Relaxed crystal structures

Ba6In2O (C2/m), relaxed in r2SCAN+rVV10:
{"group": "C2/m", "cell": {"a": 13.71, "b": 7.879, "c": 7.956, "beta": 125.36}, "sites": [["Ba", "4i", 0.2381, 0, 0.3152], ["Ba", "8j", 0.0391, 0.2402, 0.8007], ["In", "4i", 0.251, 0, 0.7589], ["O", "2a", 0, 0, 0]]}

BaInCl (R-3m), relaxed in r2SCAN+rVV10:
{"group": "R-3m", "cell": {"a": 4.914, "c": 29.255}, "sites": [["Ba", "6c", 0, 0, 0.0899], ["In", "6c", 0, 0, 0.3382], ["Cl", "6c", 0, 0, 0.201]]}

Ba3In2Sn2Cl2 (P63/mmc), relaxed in r2SCAN+rVV10:
{"group": "P6_3/mmc", "cell": {"a": 4.954, "c": 28.324}, "sites": [["Ba", "2c", "1/3", "2/3", 0.25], ["Ba", "4f", "1/3", "2/3", 0.0773], ["In", "4f", "1/3", "2/3", 0.6864], ["Sn", "4e", 0, 0, 0.1569], ["Cl", "4f", "1/3", "2/3", 0.9636]]}

Ba3In2Sn2Br2 (P63/mmc), relaxed in r2SCAN+rVV10:
{"group": "P6_3/mmc", "cell": {"a": 4.989, "c": 29.342}, "sites": [["Ba", "2c", "1/3", "2/3", 0.25], ["Ba", "4f", "1/3", "2/3", 0.0841], ["In", "4f", "1/3", "2/3", 0.6892], ["Sn", "4e", 0, 0, 0.1602], ["Br", "4f", "1/3", "2/3", 0.9622]]}

Ba3In2Sn2Br2 (P63/mmc), relaxed in PBEsol:
{"group": "P6_3/mmc", "cell": {"a": 4.973, "c": 28.805}, "sites": [["Ba", "2c", "1/3", "2/3", 0.25], ["Ba", "4f", "1/3", "2/3", 0.0841], ["In", "4f", "1/3", "2/3", 0.6894], ["Sn", "4e", 0, 0, 0.1602], ["Br", "4f", "1/3", "2/3", 0.9618]]}

Ba3In2Ge2Br2 (P63/mmc), relaxed in r2SCAN+rVV10:
{"group": "P6_3/mmc", "cell": {"a": 4.7, "c": 31.53}, "sites": [["Ba", "2c", "1/3", "2/3", 0.25], ["Ba", "4f", "1/3", "2/3", 0.0935], ["In", "4f", "1/3", "2/3", 0.6851], ["Ge", "4e", 0, 0, 0.1626], ["Br", "4f", "1/3", "2/3", 0.9581]]}

Ba5In4Sn4Br2 (R-3m), relaxed in r2SCAN+rVV10:
{"group": "R-3m", "cell": {"a": 4.95, "c": 73.673}, "sites": [["Ba", "3a", 0, 0, 0], ["Ba", "6c", 0, 0, 0.0659], ["Ba", "6c", 0, 0, 0.1326], ["In", "6c", 0, 0, 0.2923], ["In", "6c", 0, 0, 0.2427], ["Sn", "6c", 0, 0, 0.363], ["Sn", "6c", 0, 0, 0.4354], ["Br", "6c", 0, 0, 0.1818]]}

Ba5In2Ga2Sn4Br2 (R-3m), relaxed in r2SCAN+rVV10:
{"group": "R-3m", "cell": {"a": 4.845, "c": 74.663}, "sites": [["Ba", "3a", 0, 0, 0], ["Ba", "6c", 0, 0, 0.0638], ["Ba", "6c", 0, 0, 0.131], ["Ga", "6c", 0, 0, 0.2924], ["In", "6c", 0, 0, 0.2439], ["Sn", "6c", 0, 0, 0.3636], ["Sn", "6c", 0, 0, 0.4337], ["Br", "6c", 0, 0, 0.1824]]}

Ba7Zn2In4Sn6Br2 (R-3m), relaxed in r2SCAN+rVV10:
{"group": "R-3m", "cell": {"a": 4.86, "c": 104.102}, "sites": [["Ba", "3a", 0, 0, 0], ["Ba", "6c", 0, 0, 0.0456], ["Ba", "6c", 0, 0, 0.0933], ["Ba", "6c", 0, 0, 0.1414], ["In", "6c", 0, 0, 0.2582], ["In", "6c", 0, 0, 0.2219], ["Zn", "6c", 0, 0, 0.3565], ["Sn", "6c", 0, 0, 0.3105], ["Sn", "6c", 0, 0, 0.4005], ["Sn", "6c", 0, 0, 0.4528], ["Br", "6c", 0, 0, 0.1778]]}

Ba7Zn2In4Sn6Br2 (R3m), relaxed in r2SCAN+rVV10:
{"group": "R3m", "cell": {"a": 4.785, "c": 108.741}, "sites": [["Ba", "3a", 0, 0, 0], ["Ba", "3a", 0, 0, 0.0481], ["Ba", "3a", 0, 0, 0.952], ["Ba", "3a", 0, 0, 0.0967], ["Ba", "3a", 0, 0, 0.9038], ["Ba", "3a", 0, 0, 0.1415], ["Ba", "3a", 0, 0, 0.8592], ["In", "3a", 0, 0, 0.5986], ["In", "3a", 0, 0, 0.3131], ["In", "3a", 0, 0, 0.6943], ["In", "3a", 0, 0, 0.409], ["Zn", "3a", 0, 0, 0.2157], ["Zn", "3a", 0, 0, 0.7851], ["Sn", "3a", 0, 0, 0.2584], ["Sn", "3a", 0, 0, 0.6394], ["Sn", "3a", 0, 0, 0.3539], ["Sn", "3a", 0, 0, 0.7355], ["Sn", "3a", 0, 0, 0.5484], ["Sn", "3a", 0, 0, 0.4522], ["Br", "3a", 0, 0, 0.1783], ["Br", "3a", 0, 0, 0.8223]]}
